Relaxed structures: amorphous Ge9Sb5Te86

A learned potential made each cell by melting and quenching, and DFT then relaxed it at 0 K.

A cell of the glass, with its volume free (Ge9Sb4Te84), relaxed in r2SCAN+rVV10:
97
Lattice="15.1289 0 0 0 15.1289 0 0 0 15.1289" pbc="T T T"
Te 7.107 1.043 0.103
Te 7.937 5.723 0.301
Te 5.921 8.467 0.522
Te 11.001 15.006 0.486
Te 4.494 10.78 0.9
Te 3.89 3.566 1.03
Te 3.372 14.16 0.968
Te 0.031 10.37 1.244
Te 11.409 2.627 1.255
Te 10.603 9.757 1.344
Te 1.917 7.175 1.402
Te 7.186 12.429 1.916
Te 6.078 4.891 2.188
Te 13.688 6.798 2.153
Te 13.478 14.454 2.536
Te 6.1 1.568 2.679
Ge 5.379 14.197 2.66
Te 10.887 6.476 2.77
Te 9.186 13.611 3.516
Te 9.858 2.334 3.603
Te 2.176 5.508 3.678
Te 2.113 12.21 3.726
Te 1.839 1.516 3.754
Ge 0.583 14.346 3.933
Te 13.614 10.886 3.996
Te 7.929 7.233 4.142
Ge 14.331 8.368 4.36
Ge 11.142 4.461 4.465
Te 13.639 3.777 4.57
Te 5.224 7.706 4.58
Te 1.79 8.059 4.756
Te 5.221 10.486 4.814
Te 4.243 13.684 4.975
Te 12.308 0.134 5.137
Te 9.928 9.921 5.261
Te 6.02 3.587 5.895
Te 8.521 12.505 5.929
Te 14.656 14.153 6.345
Te 12.25 10.875 6.443
Te 1.089 1.9 6.53
Te 8.137 1.983 6.669
Ge 14.278 5.233 6.662
Ge 8.344 6.673 6.672
Te 13.257 7.651 6.657
Te 1.424 11.235 6.837
Te 6.68 14.72 6.788
Te 1.719 4.677 6.873
Te 10.215 4.789 6.881
Ge 3.959 10.541 7.126
Te 8.648 9.002 7.833
Te 11.413 0.887 7.998
Te 6.429 5.431 8.016
Te 4.243 8.15 8.107
Te 3.943 1.466 8.501
Te 4.752 12.537 8.651
Te 13.051 4.361 8.87
Te 10.66 13.039 9.385
Te 2.207 14.596 9.422
Te 0.427 1.64 9.674
Te 1.225 11.101 9.683
Te 7.141 11.719 9.781
Te 13.276 14.998 9.76
Sb 8.173 14.471 9.919
Te 7.14 7.787 10.047
Te 13.635 10.626 10.002
Te 9.827 2.202 10.24
Sb 2.602 7.903 10.441
Te 13.822 7.818 10.602
Te 5.659 1.557 10.685
Te 14.965 4.881 10.821
Te 3.824 5.279 10.834
Te 10.367 10.677 10.954
Te 9.438 6.614 11.17
Te 7.808 4.334 11.549
Te 4.276 9.649 11.912
Ge 13.257 3.227 12.343
Te 10.805 1.013 12.631
Te 3.507 1.695 12.673
Te 5.669 13.15 12.723
Te 8.304 14.282 12.795
Te 0.221 8.122 12.91
Te 12.206 11.534 12.931
Te 5.629 5.566 12.973
Te 1.249 12.828 13.048
Te 14.564 0.042 13.081
Te 11.666 5.221 13.339
Te 7.473 9.642 13.629
Te 9.748 8.209 13.959
Te 2.492 10.14 14.012
Ge 4.878 0.013 14.178
Sb 9.522 3.48 14.154
Te 2.715 5.458 14.479
Te 14.399 3.671 14.738
Te 1.099 1.546 14.799
Te 10.219 12.037 14.887
Sb 13.227 8.798 15.005
Te 14.414 12.886 15.093

A cell of the glass, with its volume free (Ge9Sb6Te87), relaxed in r2SCAN+rVV10:
102
Lattice="15.433 0 0 0 15.433 0 0 0 15.433" pbc="T T T"
Te 0.01 11.582 0.077
Te 4.269 11.924 0.329
Sb 7.913 15.288 0.314
Ge 11.203 6.008 0.393
Te 11.425 2.102 0.538
Ge 3.21 0.967 0.576
Te 12.081 8.502 0.822
Te 7.713 12.555 0.885
Te 14.838 8.004 1.004
Te 6.355 3.788 1.289
Te 2.611 13.928 1.451
Te 0.606 2.347 1.813
Te 10.254 0.07 2.036
Te 5.904 8.152 2.113
Te 14.606 15.398 2.111
Te 5.192 1.571 2.546
Te 10.062 5.753 2.758
Te 12.621 12.795 2.845
Te 2.808 5.014 2.924
Te 14.139 4.137 2.997
Te 3.405 8.178 3.256
Te 14.268 10.499 3.257
Te 2.963 10.978 3.592
Te 7.906 13.311 3.654
Te 10.177 10.698 3.768
Ge 3.982 3.133 4.44
Te 12 6.597 4.468
Te 0.191 7.787 4.482
Ge 12.249 9.249 4.474
Te 5.213 13.981 4.54
Te 12.071 2.561 4.688
Te 8.247 8.928 4.735
Sb 0.708 4.935 4.919
Te 1.636 1.911 5.053
Te 9.391 1.541 5.249
Te 6.664 5.711 5.427
Te 13.463 13.794 5.373
Te 2.182 14.179 5.53
Sb 5.891 11.434 5.779
Te 1.71 11.384 6.135
Te 9.462 14.316 6.336
Te 6.003 3.061 6.502
Ge 11.549 12.328 6.55
Te 5.012 7.616 6.743
Te 12.779 9.659 7.024
Te 0.096 8.485 7.149
Te 12.883 2.481 7.428
Te 8.937 5.964 7.427
Te 5.807 0.039 7.452
Te 13.689 5.19 7.543
Te 8.732 8.798 7.493
Ge 3.203 15.239 7.733
Te 2.006 2.12 7.848
Te 8.656 2.6 7.84
Te 2.317 6.175 7.766
Te 3.924 10.78 7.871
Te 7.636 12.252 7.921
Te 14.643 14.914 8.202
Sb 5.008 5.891 9.064
Te 12.363 13.307 9.061
Te 0.623 12.72 9.248
Te 10.404 15.353 9.154
Te 0.257 5.111 9.524
Te 11.034 6.571 9.552
Te 6.393 10.352 9.769
Te 3.092 14.059 10.05
Te 13.369 9.537 10.245
Te 5.887 0.195 10.263
Ge 8.138 3.657 10.587
Te 13.539 2.516 10.722
Te 1.76 8.714 10.719
Te 4.377 2.756 10.795
Te 9.081 8.254 10.782
Te 10.931 10.844 10.761
Te 10.756 4.249 11.058
Te 0.391 0.978 11.225
Te 4.278 7.545 11.221
Te 7.184 6.112 11.325
Te 11.422 0.919 11.712
Te 2.453 11.093 11.92
Te 2.524 4.765 12.081
Te 5.905 11.723 12.126
Sb 13.889 13.068 12.326
Te 8.592 12.193 12.776
Te 14.311 10.255 12.856
Te 8.565 15.032 12.921
Ge 5.418 2.458 13.19
Te 8.032 2.765 13.162
Te 1.185 2.595 13.328
Te 11.417 9.719 13.719
Te 0.71 13.81 13.908
Te 4.847 0.06 14.087
Te 12.877 4.915 14.077
Te 8.966 6.274 14.492
Te 2.715 8.041 14.647
Ge 2.3 10.625 14.566
Te 12.146 13.476 14.568
Te 4.466 4.367 14.724
Te 5.373 8.721 14.812
Sb 13.556 0.475 14.949
Te 15.388 5.603 14.981
Te 8.947 8.958 15.131

A cell of the glass, with its volume free (Ge9Sb4Te84), relaxed in r2SCAN+rVV10:
97
Lattice="15.1759 0 0 0 15.1759 0 0 0 15.1759" pbc="T T T"
Te 12.136 10.785 0.034
Te 0.91 12.085 0.073
Te 4.879 12.732 0.098
Sb 1.835 7.926 0.218
Te 5.706 7.472 0.607
Te 0.091 5.743 0.656
Te 14.397 2.182 0.876
Ge 2.904 3.891 1.124
Te 11.682 7.816 1.1
Te 7.804 9.934 1.156
Te 8.371 5.699 1.409
Ge 2.62 13.758 1.436
Te 8.237 13.874 1.413
Te 11.126 13.861 1.791
Te 14.876 9.738 1.865
Te 10.881 1.727 2.1
Te 5.237 3.232 2.205
Te 5.31 10.832 2.343
Te 14.27 13.544 2.609
Te 10.467 4.542 2.988
Ge 14.543 0.894 3.143
Sb 7.963 1.066 3.143
Te 13.847 7.259 3.293
Te 3.065 7.52 3.354
Te 1.643 4.091 3.47
Ge 6.554 5.643 3.453
Te 2.847 12.099 3.639
Ge 1.581 9.771 3.714
Te 9.161 10.261 3.682
Te 5.347 14.985 3.934
Sb 7.199 12.797 4.032
Te 1.708 1.445 4.217
Ge 7.666 8.112 4.508
Te 12.468 1.551 4.598
Te 12.367 12.528 4.601
Te 8.208 4.025 4.961
Te 11.62 7.487 5.046
Te 5.382 9.484 5.187
Te 9.095 14.679 5.269
Te 2.333 7.014 6.074
Te 0.64 9.535 6.197
Te 0.023 5.455 6.342
Te 0.745 14.091 6.423
Te 10.2 11.419 6.455
Te 5.694 4.012 6.551
Te 6.234 11.62 6.711
Te 14.171 11.96 6.731
Te 3.316 12.724 6.807
Te 11.687 4.593 6.927
Te 6.444 0.27 6.998
Te 8.424 7.558 7.03
Te 13.423 0.717 7.397
Te 5.785 6.693 7.363
Te 11.41 9.068 7.367
Te 10.882 1.973 7.623
Te 1.466 3.356 7.561
Te 4.22 0.961 8.607
Te 8.275 3.962 9.072
Te 3.136 4.837 9.211
Te 8.191 14.832 9.228
Te 14.23 8.799 9.338
Te 3.621 13.558 9.416
Te 12.092 5.819 9.464
Te 2.942 9.567 9.518
Sb 14.082 2.754 9.71
Te 8.608 7.645 10.283
Te 5.372 8.576 10.377
Te 1.172 1.209 10.502
Te 10.254 9.966 10.535
Ge 10.383 4.134 10.598
Te 11.49 1.65 10.669
Ge 1.124 8.2 10.79
Te 15.082 12.327 10.915
Te 6.909 12.31 10.956
Te 12.344 12.788 11.083
Te 6.526 3.391 11.177
Ge 7.125 0.841 11.29
Te 1.697 5.699 11.369
Te 12.301 8.502 11.734
Te 5.055 14.801 12.378
Te 0.565 14.535 12.45
Te 14.225 3.693 12.634
Te 6.073 10.135 12.609
Te 9.202 12.884 12.605
Te 8.215 6.767 12.885
Te 8.895 0.458 13.209
Te 10.055 4.575 13.187
Te 0.49 9.176 13.151
Te 12.163 1.983 13.406
Te 4.658 2.168 13.487
Te 3.135 10.934 13.841
Te 12.062 13.325 13.885
Te 10.311 9.013 13.97
Te 12.935 5.924 14.309
Te 3.805 5.827 14.543
Te 1.811 1.797 15.068
Te 6.883 3.354 15.154

A cell of the glass, with its volume free (Ge9Sb6Te87), relaxed in r2SCAN+rVV10:
102
Lattice="15.394 0 0 0 15.394 0 0 0 15.394" pbc="T T T"
Te 3.522 3.911 0.16
Te 7.688 10.527 0.163
Te 4.096 8.269 0.32
Te 13.998 3.328 0.398
Te 1.585 12.918 0.431
Te 2.106 0.271 0.539
Te 12.412 7.019 0.674
Te 8.442 7.41 0.88
Te 6.895 1.126 1.016
Te 8.004 4.613 0.983
Te 4.767 12.645 1.215
Te 12.558 12.475 1.36
Te 11.506 3.775 1.589
Te 1.012 6.233 1.756
Te 12.063 15.182 1.77
Ge 6.035 7.575 1.918
Te 8.547 13.963 2.284
Te 5.716 5.134 2.873
Te 0.582 3.289 2.981
Sb 13.934 6.391 3.096
Te 9.733 11.488 3.125
Te 15.16 0.351 3.223
Sb 15.387 12.641 3.365
Te 1.163 9.906 3.496
Te 6.086 13.516 3.482
Te 13.905 9.194 3.562
Te 6.012 9.388 3.758
Te 3.739 1.588 3.875
Te 2.486 7.144 3.852
Te 10.231 8.046 4.155
Te 11.854 3.24 4.493
Te 9.252 2.4 4.76
Ge 1.789 0.07 4.872
Te 2.418 12.94 4.884
Ge 7.792 8.021 5.049
Te 9.656 15.083 5.121
Te 2.144 3.902 5.229
Te 6.798 5.63 5.597
Te 13.487 12.623 5.569
Ge 13.359 15.382 5.555
Te 5.799 1.227 5.716
Te 9.369 11.744 5.867
Te 0.56 6.155 5.984
Ge 10.861 9.444 6.452
Te 11.792 5.775 6.899
Te 5.334 12.219 7.009
Te 0.35 0.375 7.137
Te 2.002 9.65 7.349
Te 8.218 9.141 7.406
Ge 0.253 12.942 7.416
Te 4.873 3.014 7.586
Te 14.197 4.419 7.646
Te 10.99 15.026 7.699
Te 4.628 7.727 7.86
Te 14.032 9.186 7.87
Te 11.291 2.338 8.089
Te 8.675 3.062 8.458
Te 7.203 6.608 8.456
Ge 3.62 11.208 8.678
Te 3.489 1.003 8.918
Te 7.544 15.239 9.048
Te 12.01 7.509 9.086
Te 7.196 12.493 9.086
Te 11.903 11.175 9.409
Te 13.775 13.242 9.556
Te 1.153 3.409 9.777
Te 0.541 9.207 10.002
Te 2.424 13.105 10
Te 4.914 9.432 10.124
Sb 14.54 1.405 10.297
Te 14.642 5.452 10.365
Te 5.549 0.756 10.825
Te 9.675 6.222 10.841
Te 10.149 12.794 10.885
Te 8.796 3.576 11.249
Te 4.327 4.416 11.373
Sb 0.281 11.748 11.462
Te 8.583 9.805 11.59
Te 3.086 6.849 11.733
Te 13.061 3.171 11.926
Te 0.493 15.359 12.275
Te 13.625 9.356 12.404
Te 8.304 0.335 12.48
Te 7.117 7.603 12.539
Te 4.451 11.236 12.865
Te 11.969 0.728 12.997
Te 11.497 6.472 13.049
Te 0.724 6.004 13.118
Te 2.019 9.926 13.2
Te 11.07 12.495 13.525
Te 3.65 0.108 13.583
Te 1.573 3.393 13.695
Te 7.521 13.317 13.726
Te 5.746 4.319 13.767
Sb 10.078 9.862 13.989
Ge 5.837 9.324 14.069
Te 10.095 4.271 14.179
Te 14.398 12.763 14.575
Sb 14.033 0.455 14.94
Te 9.382 1.191 14.901
Ge 5.658 14.61 15.032
Te 13.849 9.34 15.204

A cell of the glass, with its volume free (Ge9Sb4Te85), relaxed in r2SCAN+rVV10:
98
Lattice="15.2267 0 0 0 15.2267 0 0 0 15.2267" pbc="T T T"
Te 2.871 1.981 0.103
Te 9.022 12.564 0.427
Te 5.976 14.309 0.542
Te 0.357 6.636 0.935
Te 0.154 12.06 1.041
Te 10.46 15.062 1.128
Te 11.311 11.091 1.193
Te 7.878 8.085 1.393
Ge 13.337 5.507 1.704
Te 11.203 7.079 1.661
Ge 6.396 11.747 1.912
Te 3.804 10.618 2.027
Te 2.451 13.061 2.299
Te 0.74 3.027 2.587
Te 5.18 3.828 2.569
Te 8.4 1.023 2.691
Te 9.614 5.04 2.675
Te 0.154 0.35 2.868
Te 14.31 10.346 2.921
Te 11.951 13.856 3.334
Sb 2.996 5.322 3.515
Te 1.726 9.112 3.945
Te 7.248 10.046 3.896
Te 13.815 4.377 4.035
Te 12.473 1.286 4.144
Te 7.419 14.051 4.056
Te 4.419 7.701 4.21
Te 9.885 10.573 4.489
Te 6.265 2.572 4.773
Te 3.7 1.161 4.88
Te 9.25 6.262 5.221
Sb 1.467 12.387 5.298
Te 10.237 2.28 5.519
Te 12.017 6.611 5.477
Te 13.435 12.009 5.543
Te 0.932 0.02 5.623
Te 0.052 7.54 5.619
Sb 9.661 13.226 5.574
Te 4.38 12.344 5.74
Ge 3.025 4.023 5.916
Te 6.055 6.219 6.319
Te 0.599 3.692 6.769
Ge 4.359 14.66 6.832
Te 7.646 12.287 7.506
Te 3.659 5.926 7.717
Te 9.415 8.17 7.847
Ge 6.676 8.612 7.811
Te 14.81 9.223 7.777
Te 6.641 0.035 7.94
Te 11.441 2.849 7.956
Te 12.656 5.423 7.963
Te 7.588 4.197 8.135
Te 3.644 9.23 8.075
Te 13.483 13.347 8.143
Te 5.264 2.618 8.289
Te 1.131 12.27 8.289
Te 2.346 14.831 8.589
Te 10.852 14.844 8.605
Te 1.642 3.094 9.285
Te 1.512 8.075 9.442
Ge 9.332 12.876 9.462
Te 11.091 10.976 9.865
Te 4.136 11.454 9.975
Te 14.581 1.542 10.22
Te 6.299 7.462 10.219
Ge 8.936 7.539 10.303
Te 13.282 8.022 10.741
Te 13.268 3.901 10.849
Te 4.831 2.358 11.048
Te 6.804 10.645 10.965
Te 14.417 10.607 11.087
Sb 7.263 4.189 11.21
Te 10.065 5.293 11.156
Te 12.268 14.74 11.318
Te 8.018 1.509 11.531
Te 7.907 13.127 11.615
Te 9.727 9.604 11.827
Te 4.037 13.899 11.922
Te 0.844 5.03 11.969
Te 3.553 9.557 12.547
Te 10.515 1.271 12.794
Te 1.223 14.01 12.803
Te 3.594 5.495 12.951
Te 1.261 1.582 13.054
Te 0.926 10.33 13.186
Te 12.741 7.712 13.427
Ge 14.505 5.767 13.948
Ge 10.532 5.584 14.013
Te 8.012 7.006 13.961
Te 13.47 14.275 13.998
Te 12.742 11.553 14.054
Te 5.391 1.511 14.242
Te 4.589 12.361 14.158
Te 6.815 4.384 14.332
Te 3.56 7.64 14.643
Te 12.983 3.794 14.931
Te 7.054 10.186 14.962
Te 9.271 3.228 15.056

A cell of the glass, with its volume free (Ge9Sb6Te87), relaxed in r2SCAN+rVV10:
102
Lattice="15.3693 0 0 0 15.3693 0 0 0 15.3693" pbc="T T T"
Te 13.879 9.181 0.044
Te 7.848 0.074 0.186
Te 5.951 3.751 0.155
Te 15.257 0.186 0.618
Te 3.016 5.721 0.561
Te 3.701 0.032 0.934
Te 0.358 5.196 0.886
Te 2.869 9.089 0.863
Te 2.71 11.898 0.949
Ge 5.87 13.904 0.947
Ge 12.889 1.192 1.143
Te 10.339 8.115 1.55
Te 11.742 11.421 1.669
Te 11.704 5.114 1.776
Te 8.192 6.462 2.145
Te 14.784 7.477 2.159
Te 8.876 11.783 2.316
Te 0.233 12.256 2.259
Te 10.999 15.185 2.399
Te 6.23 8.409 2.625
Te 13.396 3.067 2.934
Te 6.139 12.723 3.219
Te 4.723 3.134 3.466
Te 2.856 9.026 3.624
Te 1.16 1.636 3.727
Te 11.598 8.663 4.009
Te 0.282 10.08 3.994
Te 3.209 5.379 4.13
Ge 11.933 6.049 4.223
Sb 10.79 1.852 4.34
Te 7.247 4.14 4.387
Te 2.727 14.786 4.454
Te 7.454 9.642 4.744
Te 14.082 14.571 4.676
Te 10.583 12.465 5.1
Te 8.386 0.255 5.237
Te 14.31 5.514 5.192
Te 3.902 11.753 5.464
Te 10.145 5.017 5.819
Te 13.235 12.183 5.932
Te 12.645 0.933 6.346
Sb 4.717 5.305 6.524
Te 1.097 2.346 6.628
Te 7.336 2.4 6.692
Te 4.017 2.384 6.803
Sb 1.125 14.629 6.824
Te 6.814 8.013 6.945
Te 5.266 13.663 6.994
Te 14.341 7.643 7.056
Te 1.726 8.134 7.094
Te 1.49 11.634 7.116
Te 10.721 7.574 7.334
Te 8.915 11.855 7.296
Sb 9.827 14.666 7.852
Te 4.913 9.413 8.449
Te 2.679 5.796 8.48
Te 10.243 2.288 8.701
Te 11.547 10.126 8.773
Te 3.203 14.938 8.79
Te 13.94 4.627 9.32
Te 7.449 15.277 9.35
Te 6.671 5.703 9.358
Te 6.564 12.599 9.432
Te 3.861 2.96 9.595
Ge 2.626 12.133 9.576
Te 1.254 1.639 9.736
Te 10.091 6.363 9.769
Te 14.171 15.16 10.032
Te 13.71 8.919 10.128
Ge 4.589 7.478 10.323
Te 2.109 9.315 10.407
Te 0.029 12.518 10.39
Te 10.954 13.425 10.402
Ge 12.586 6.521 10.566
Te 12.224 2.145 10.674
Sb 8.999 9.564 10.656
Te 0.631 5.072 11.174
Te 8.722 12.262 11.698
Ge 6.926 4.98 11.813
Te 8.835 3.244 12.053
Te 6.42 9.037 12.161
Te 10.918 0.103 12.39
Te 3.35 13.486 12.519
Te 2.913 2.523 12.899
Te 10.59 8.891 12.938
Te 12.528 10.917 12.86
Te 14.862 0.227 13.141
Te 6.622 0.363 13.103
Te 14.256 3.625 13.096
Te 1.988 10.01 13.095
Ge 4.934 4.21 13.166
Te 12.692 5.977 13.169
Te 3.385 6.346 13.165
Sb 0.642 12.925 13.224
Te 15.266 7.973 13.345
Te 7.619 6.885 13.539
Ge 4.078 0.349 13.746
Te 11.816 2.417 14.518
Te 5.615 11.989 14.468
Te 11.696 12.867 14.653
Te 8.658 3.958 14.762
Te 8.05 10.776 15.183
